Relaxed surfaces of SiHf2N4 (Fd-3m)

Miller indices refer to the conventional cell with roughly a = 8.6 Å. A slab's termination, or an adsorbate's site, needn't be the most stable one. Unless it was free, the lattice is the bulk crystal's, which may come from another functional.

A (310) slab (32 Hf, 64 N and 16 Si atoms), relaxed in PBEsol with the first 42 atoms held:
112
Lattice="8.6187 0 0 0 13.6273 0 0 0 25.2689" pbc="T T F"
Hf 4.309 0 10.939
N 6.49 0.032 10.923
Hf 0 6.814 10.939
N 6.438 6.846 10.923
N 2.18 6.781 10.955
N 2.129 13.595 10.955
Hf 2.155 2.044 11.62
N 8.593 2.028 11.588
Si 3.232 5.451 11.62
N 4.335 8.842 11.588
Hf 2.155 8.858 11.62
Si 1.077 12.265 11.62
N 4.335 2.06 11.653
N 8.593 8.874 11.653
Hf 0 4.088 12.302
N 2.18 4.12 12.286
N 6.438 4.056 12.318
N 2.129 10.934 12.286
Hf 4.309 10.902 12.302
N 6.49 10.87 12.318
Si 5.387 2.725 12.983
N 0.026 6.148 13.015
N 4.284 6.116 12.951
Hf 6.464 6.132 12.983
Si 7.541 9.539 12.983
N 0.026 12.93 12.951
Hf 6.464 12.946 12.983
N 4.284 12.962 13.015
N 6.438 1.395 13.648
N 6.49 8.209 13.648
N 2.18 1.33 13.681
Hf 0 1.363 13.665
N 2.129 8.144 13.681
Hf 4.309 8.176 13.665
Si 3.232 0 14.346
Hf 2.155 3.407 14.346
N 4.335 3.391 14.314
Si 1.077 6.814 14.346
Hf 2.155 10.22 14.346
N 8.593 10.204 14.314
N 8.593 3.423 14.378
N 4.335 10.237 14.378
N 4.859 3.431 7.547
N 8.069 10.245 7.547
N 0.194 4.218 7.593
N 4.116 11.032 7.593
Hf 6.883 3.284 7.722
Hf 6.045 10.097 7.722
Hf 4.452 5.392 8.189
Hf 8.476 12.206 8.189
N 6.582 5.314 8.263
N 2.413 5.423 8.321
N 6.346 12.128 8.263
N 1.897 12.236 8.321
Si 8.243 5.668 8.434
Si 4.685 12.481 8.434
N 4.151 0.489 8.769
Si 1.403 4.104 8.848
N 0.159 7.303 8.769
Si 2.906 10.917 8.848
N 8.45 0.672 8.866
N 4.478 7.486 8.866
Hf 1.905 0.54 8.976
Hf 2.404 7.354 8.976
Hf 4.346 2.554 9.324
Hf 8.582 9.368 9.324
N 2.196 2.672 9.411
N 2.113 9.486 9.411
N 6.565 2.635 9.595
N 6.363 9.448 9.595
N 0.097 4.835 10.09
N 4.212 11.649 10.09
N 4.277 4.744 10.224
N 0.033 11.558 10.224
Si 7.568 1.306 10.265
Si 5.36 8.119 10.265
Hf 6.327 4.713 10.391
Hf 6.601 11.527 10.391
N 2.125 5.476 15.043
N 6.49 5.587 15.044
N 2.184 12.29 15.043
N 6.438 12.401 15.044
Hf 4.371 5.39 15.103
Hf 8.557 12.203 15.103
N 4.216 0.66 15.624
Si 7.549 4.237 15.63
N 0.093 7.473 15.624
Si 5.379 11.051 15.63
N 0.046 0.702 15.785
N 4.263 7.516 15.785
Hf 6.526 0.875 15.869
Hf 6.402 7.688 15.869
N 6.486 2.956 15.973
N 6.442 9.77 15.973
N 2.134 2.682 16.48
Hf 4.501 2.731 16.493
N 2.175 9.496 16.48
Hf 8.427 9.545 16.493
Si 1.438 1.138 16.697
Si 2.871 7.951 16.697
N 4.103 4.654 16.98
Hf 2.104 4.762 17.03
N 8.514 4.807 16.959
N 0.206 11.467 16.98
Hf 2.205 11.576 17.03
N 4.414 11.621 16.959
Hf 0.072 6.709 17.57
Hf 4.237 13.522 17.57
N 2.194 0.042 17.733
N 5.609 1.299 17.704
N 2.115 6.856 17.733
N 7.319 8.112 17.704

A (100) slab (24 Hf, 48 N and 12 Si atoms), relaxed in PBEsol:
84
Lattice="8.6187 0 0 0 8.6187 0 0 0 27.928" pbc="T T F"
N 8.586 0.036 8.511
N 2.187 6.428 8.511
N 4.308 0.017 8.621
N 6.652 1.97 8.633
Hf 0.065 2.196 8.611
N 2.17 2.152 8.626
Hf 2.09 4.268 8.611
N 8.603 4.312 8.626
N 4.121 4.494 8.633
N 6.465 6.447 8.621
Hf 4.348 6.53 8.62
Hf 6.426 8.553 8.62
Si 1.077 7.541 9.062
Si 3.252 1.093 9.486
Si 7.521 5.371 9.486
N 0.124 6.586 10.456
N 2.031 8.496 10.456
Hf 6.422 2.209 10.573
Hf 4.351 4.255 10.573
N 4.255 2.098 10.686
N 6.518 4.366 10.686
N 0.033 2.225 10.766
N 2.122 4.239 10.766
N 4.367 6.493 10.757
N 6.406 8.589 10.757
Hf 8.474 0.163 10.991
Hf 2.299 6.301 10.991
Si 1.077 3.232 11.817
Si 5.387 7.541 11.809
Hf 4.347 2.141 12.811
Hf 6.427 4.323 12.811
N 6.476 6.509 12.828
N 4.297 8.574 12.828
N 2.102 2.15 12.874
N 6.469 2.133 12.918
N 0.053 4.314 12.874
N 4.304 4.331 12.918
Hf 8.577 6.478 12.943
Hf 2.196 8.605 12.943
N 8.574 0.026 13.002
N 2.199 6.438 13.002
Si 7.462 1.077 13.964
Si 3.311 5.387 13.964
N 8.574 2.128 14.926
N 2.199 4.336 14.926
N 6.469 0.022 15.01
Hf 2.196 2.169 14.985
Hf 8.577 4.295 14.985
N 4.304 6.442 15.01
N 2.102 0.005 15.054
Hf 4.347 0.014 15.117
N 4.297 2.2 15.1
N 6.476 4.264 15.1
N 0.053 6.459 15.054
Hf 6.427 6.45 15.117
Si 5.387 3.232 16.119
Si 1.077 7.541 16.111
Hf 8.474 1.992 16.937
Hf 2.299 4.472 16.937
N 4.255 0.056 17.242
N 6.406 2.184 17.171
N 4.367 4.28 17.171
N 6.518 6.408 17.242
N 2.122 6.534 17.162
N 0.033 8.549 17.162
Hf 4.351 6.518 17.355
Hf 6.422 8.565 17.355
N 2.031 2.277 17.472
N 0.124 4.187 17.472
Si 3.252 1.061 18.442
Si 7.521 5.403 18.442
Si 1.077 3.232 18.866
N 2.17 0.002 19.302
N 6.652 0.185 19.295
N 4.308 2.138 19.307
Hf 6.426 2.22 19.308
Hf 4.348 4.244 19.308
N 6.465 4.326 19.307
N 4.121 6.279 19.295
Hf 2.09 6.505 19.317
N 8.603 6.462 19.302
Hf 0.065 8.577 19.317
N 8.586 2.119 19.417
N 2.187 4.345 19.417

A (311) slab (32 Hf, 64 N and 16 Si atoms), relaxed in PBEsol:
112
Lattice="10.5557 0 0 3.5186 11.6697 0 0 0 25.3945" pbc="T T F"
Hf 6.204 6.083 7.725
N 5.317 1.854 8.1
N 6.941 4.332 8.117
N 7.774 7.143 8.147
N 7.733 10.107 8.113
N 2.651 7.14 8.209
N 1.248 1.261 8.304
N 3.928 10.014 8.305
N 2.127 4.069 8.4
Hf 3.119 2.292 8.72
Hf 8.768 5.295 8.801
Hf 5.698 10.988 8.763
Hf 8.884 11.627 8.784
Si 10.272 1.766 8.884
Si 11.721 7.565 8.897
Si 6.059 3.092 9.113
Hf 3.419 5.4 9.069
Hf 4.269 8.2 9.066
Si 7.685 8.674 9.13
N 9.768 3.428 9.198
N 8.995 0.714 9.284
N 10.564 6.331 9.294
N 11.5 9.201 9.297
N 5.397 6.328 9.516
N 4.52 3.676 9.692
N 3.641 0.517 9.818
N 6.095 9.067 9.77
Hf 13.198 10.527 9.763
Hf 11.487 4.276 10.039
N 7.05 2.728 10.618
N 7.93 5.574 10.643
N 8.761 8.488 10.611
N 4.433 11.495 10.789
N 9.543 11.459 10.766
N 1.797 2.543 10.87
N 2.581 5.63 10.873
N 3.454 8.46 10.868
Hf 7.857 0.843 11.114
Hf 10.595 9.567 11.128
Si 6.186 6.048 11.153
Si 4.349 0.28 11.387
Hf 8.763 3.701 11.442
Hf 9.76 6.578 11.398
Hf 3.512 3.57 11.494
Hf 5.115 9.744 11.51
Si 0.952 1.284 11.826
Si 2.613 7.179 11.808
N 9.772 1.892 11.921
N 11.459 7.701 11.947
N 12.315 10.655 11.922
N 10.622 4.76 12.034
N 5.313 4.82 12.143
N 6.15 7.543 12.132
N 4.433 1.837 12.217
N 7 10.64 12.211
Hf 7.889 8.749 12.512
Hf 6.185 2.92 12.882
N 7.074 1.03 13.183
N 9.641 9.833 13.178
N 7.924 4.127 13.262
N 8.762 6.85 13.252
N 2.615 3.969 13.448
N 3.453 6.91 13.361
N 1.759 1.014 13.472
N 4.302 9.778 13.474
Si 11.461 4.491 13.587
Si 13.123 10.385 13.569
Hf 8.959 1.926 13.885
Hf 10.562 8.1 13.9
Hf 4.314 5.091 13.997
Hf 5.311 7.968 13.953
Si 9.726 11.39 14.008
Si 7.888 5.622 14.242
Hf 3.479 2.103 14.266
Hf 6.217 10.826 14.28
N 10.62 3.21 14.527
N 11.493 6.039 14.521
N 12.278 9.127 14.524
N 4.531 0.211 14.629
N 9.641 0.175 14.605
N 5.313 3.182 14.783
N 6.144 6.096 14.751
N 7.024 8.941 14.777
Hf 2.587 7.394 15.356
Hf 0.877 1.143 15.631
N 7.979 2.602 15.624
N 10.433 11.153 15.576
N 9.554 7.994 15.702
N 8.677 5.342 15.879
N 2.574 2.469 16.098
N 3.511 5.339 16.101
N 5.08 10.956 16.11
N 4.306 8.242 16.197
Si 6.389 2.996 16.264
Hf 9.805 3.47 16.329
Hf 10.655 6.27 16.326
Si 8.015 8.577 16.281
Si 2.353 4.105 16.497
Si 3.802 9.904 16.511
Hf 5.19 0.043 16.61
Hf 8.376 0.682 16.632
Hf 5.306 6.375 16.593
Hf 10.956 9.378 16.675
N 11.947 7.601 16.995
N 10.146 1.656 17.09
N 12.826 10.408 17.09
N 6.3 4.527 17.247
N 11.423 4.529 17.185
N 6.341 1.563 17.282
N 7.133 7.337 17.277
N 8.757 9.815 17.294
Hf 7.87 5.587 17.669

A (111) slab (24 Hf, 48 N and 12 Si atoms), relaxed in PBEsol:
84
Lattice="6.0943 0 0 0 10.5557 0 0 0 29.9279" pbc="T T F"
Hf 4.571 2.599 7.598
N 3.107 3.418 8.571
N 6.035 3.418 8.571
N 4.571 0.885 8.654
N 3.113 8.864 8.706
N 6.029 8.864 8.706
Si 4.571 9.657 8.744
N 1.524 5.778 8.946
N 4.571 6.047 8.973
N 1.524 0.936 9.077
Si 1.524 4.085 9.117
Hf 0.031 7.01 9.742
Hf 3.016 7.01 9.742
Hf 1.524 9.622 9.82
Hf 3.053 1.694 10.113
Hf 6.089 1.694 10.113
Hf 4.571 4.422 10.19
N 1.524 3.177 10.758
N 1.524 7.933 11.242
N 4.571 8.082 11.189
N 3.056 5.332 11.317
N 6.085 5.332 11.317
N 3.131 10.533 11.273
N 6.01 10.533 11.273
N 4.571 2.615 11.381
Si 1.524 4.598 11.866
Si 4.571 9.69 11.931
Hf 4.571 6.459 12.347
Hf 1.524 0.591 12.571
Si 1.524 7.905 13.027
Si 4.571 2.567 13.152
N 1.524 4.376 13.628
N 0.022 1.731 13.673
N 3.025 1.731 13.673
N 0.047 7.079 13.699
N 3 7.079 13.699
N 4.571 9.693 13.746
N 4.571 4.256 13.783
N 1.524 9.581 13.752
Hf 3.081 5.264 14.822
Hf 6.06 5.264 14.822
Hf 1.524 2.639 14.964
Hf 4.571 7.917 14.964
Hf 3.081 0.014 15.106
Hf 6.06 0.014 15.106
N 4.571 1.022 16.145
N 4.571 6.14 16.182
N 1.524 6.252 16.176
N 0.047 8.754 16.229
N 3 8.754 16.229
N 1.524 0.902 16.3
N 0.022 3.547 16.255
N 3.025 3.547 16.255
Si 4.571 2.711 16.776
Si 1.524 7.928 16.901
Hf 1.524 4.687 17.357
Hf 4.571 9.375 17.581
Si 4.571 6.143 17.997
Si 1.524 0.679 18.062
N 4.571 2.663 18.547
N 3.056 10.502 18.611
N 6.085 10.502 18.611
N 3.131 5.3 18.655
N 6.01 5.3 18.655
N 4.571 7.751 18.739
N 1.524 7.9 18.686
N 1.524 2.101 19.17
Hf 4.571 0.856 19.738
Hf 3.053 3.584 19.815
Hf 6.089 3.584 19.815
Hf 1.524 6.211 20.108
Hf 0.031 8.823 20.186
Hf 3.016 8.823 20.186
Si 1.524 1.192 20.811
N 1.524 4.341 20.851
N 4.571 9.787 20.955
N 1.524 10.056 20.982
Si 4.571 6.176 21.184
N 3.113 6.97 21.222
N 6.029 6.97 21.222
N 4.571 4.393 21.274
N 3.107 1.86 21.357
N 6.035 1.86 21.357
Hf 4.571 2.679 22.33

A (210) slab (24 Hf, 48 N and 12 Si atoms), relaxed in PBEsol with the first 34 atoms held:
84
Lattice="8.6187 0 0 -4.3093 9.6359 0 0 0 26.6088" pbc="T T F"
N 4.335 2.879 11.332
N -0.026 2.902 11.4
Hf 2.155 2.891 11.366
N -2.129 7.743 11.354
N 2.129 7.675 11.377
Hf 4.309 7.709 11.366
Si 1.077 6.263 11.848
Hf 6.464 0 12.329
N -2.129 4.784 12.341
Hf 4.309 4.818 12.329
N 2.129 4.852 12.318
N -0.026 9.625 12.295
N 0.026 0.011 12.364
Si -1.077 3.373 12.811
N 2.129 1.893 13.304
Hf 4.309 1.927 13.293
N 6.49 1.961 13.282
Hf -2.155 6.745 13.293
N 0.026 6.734 13.259
N 4.284 6.757 13.327
Si 1.077 0.482 13.775
N -0.026 3.843 14.222
N -2.18 8.707 14.245
Hf 2.155 3.854 14.257
N 4.335 3.866 14.291
N 2.18 8.638 14.268
Hf 0 8.672 14.257
Si 3.232 7.227 14.738
N 0.026 0.952 15.186
Hf 6.464 0.964 15.22
N -2.18 5.747 15.232
Hf 0 5.782 15.22
N 2.18 5.816 15.209
N 4.284 0.975 15.254
N 1.295 8.442 7.39
N -2.087 9.628 7.49
Hf 4.261 0.204 7.616
N -2.057 6.87 8.406
Si -2.813 8.377 8.37
Hf 2.202 1.895 8.544
Hf 0.059 6.982 8.508
N 4.43 1.939 8.568
N 0.205 2.042 8.64
N 2.098 6.507 8.766
Hf 2.257 8.58 9.191
N 4.382 8.657 9.319
N 2.188 3.82 9.424
N -0.064 8.765 9.522
Hf -0.133 3.787 9.564
N 6.444 3.783 9.569
Si 2.906 5.338 9.562
Si 5.432 2.39 9.922
Hf -2.197 5.738 10.206
N 6.472 0.926 10.341
N 2.201 0.923 10.39
Hf -0.029 0.962 10.364
N 4.308 5.772 10.42
N -0.017 5.856 10.392
Si -1.079 9.154 10.941
Si 5.357 4.388 15.729
Hf -2.404 7.761 16.079
N 6.296 2.945 16.237
N 4.194 7.73 16.189
N 2.155 2.925 16.294
N 0.061 7.629 16.276
Hf -0.05 2.958 16.405
Si 3.145 1.438 16.634
N 2.071 0.075 16.911
Hf 2.413 4.959 17.095
N 6.364 0.038 17.238
N 4.476 4.904 17.168
N 0.16 4.999 17.255
Hf 8.553 0.118 17.392
Si 1.333 8.153 17.607
Si -0.444 6.547 17.836
Hf 5.936 1.944 17.986
N 2.42 6.841 17.974
N -2.076 6.928 18.016
N -0.586 1.971 18.092
N 3.93 1.334 18.206
Hf 4.445 6.825 18.242
Hf -1.622 9.072 18.749
N 0.158 7.862 18.844
N -3.679 8.725 19.021
